Relaxed crystal structures

LiCuFe2Se4 (Fmm2), relaxed in r2SCAN:
{"group": "Fmm2", "cell": {"a": 7.76, "b": 7.887, "c": 11.906}, "sites": [["Cu", "4a", 0, 0, 0], ["Li", "4a", 0, 0, 0.2451], ["Fe", "8b", 0.25, 0.25, -0.0021], ["Se", "8d", 0.2599, 0, 0.1135], ["Se", "8c", 0, 0.2468, 0.8806]]}

LiCuFe2Se4 (P-42m), relaxed in r2SCAN:
{"group": "P-42m", "cell": {"a": 5.506, "c": 5.965}, "sites": [["Cu", "1a", 0, 0, 0], ["Li", "1c", 0, 0, 0.5], ["Fe", "2e", 0.5, 0, 0], ["Se", "4n", 0.258, 0.258, 0.2331]]}

LiCuFe2S4 (Fmm2), relaxed in r2SCAN:
{"group": "Fmm2", "cell": {"a": 7.493, "b": 7.608, "c": 11.3}, "sites": [["Cu", "4a", 0, 0, 0], ["Li", "4a", 0, 0, 0.2549], ["Fe", "8b", 0.25, 0.25, 0.0059], ["S", "8d", 0.2524, 0, 0.1169], ["S", "8c", 0, 0.2519, 0.8921]]}

CuFeGaO4 (C2/c), relaxed in r2SCAN:
{"group": "C2/c", "cell": {"a": 8.151, "b": 8.181, "c": 6.044, "beta": 133.72}, "sites": [["Fe", "4b", 0, 0.5, 0], ["Cu", "4c", 0.25, 0.25, 0], ["Ga", "4e", 0, 0.126, 0.25], ["O", "8f", 0.0235, 0.2598, 0.0262], ["O", "8f", 0.7387, -0.006, -0.0189]]}

NaCuFe2S4 (Cm), relaxed in r2SCAN:
{"group": "Cm", "cell": {"a": 7.406, "b": 7.528, "c": 8.482, "beta": 132.19}, "sites": [["Cu", "2a", 0, 0, 0], ["Fe", "4b", 0.2429, 0.2527, -0.0077], ["Na", "2a", 0.5842, 0, 0.4521], ["S", "4b", 0.1559, 0.2529, 0.2032], ["S", "2a", 0.0977, 0, 0.7942], ["S", "2a", 0.5836, 0, 0.7892]]}

LiCuFeF6 (P42nm), relaxed in PBEsol:
{"group": "P4_2nm", "cell": {"a": 4.621, "c": 9.211}, "sites": [["Li", "2a", 0, 0, -0.017], ["Cu", "2a", 0, 0, 0.3119], ["Fe", "2a", 0, 0, 0.6467], ["F", "4c", 0.3047, 0.3047, -0.0111], ["F", "4c", 0.2995, 0.2995, 0.3032], ["F", "4c", 0.2916, 0.2916, 0.6489]]}
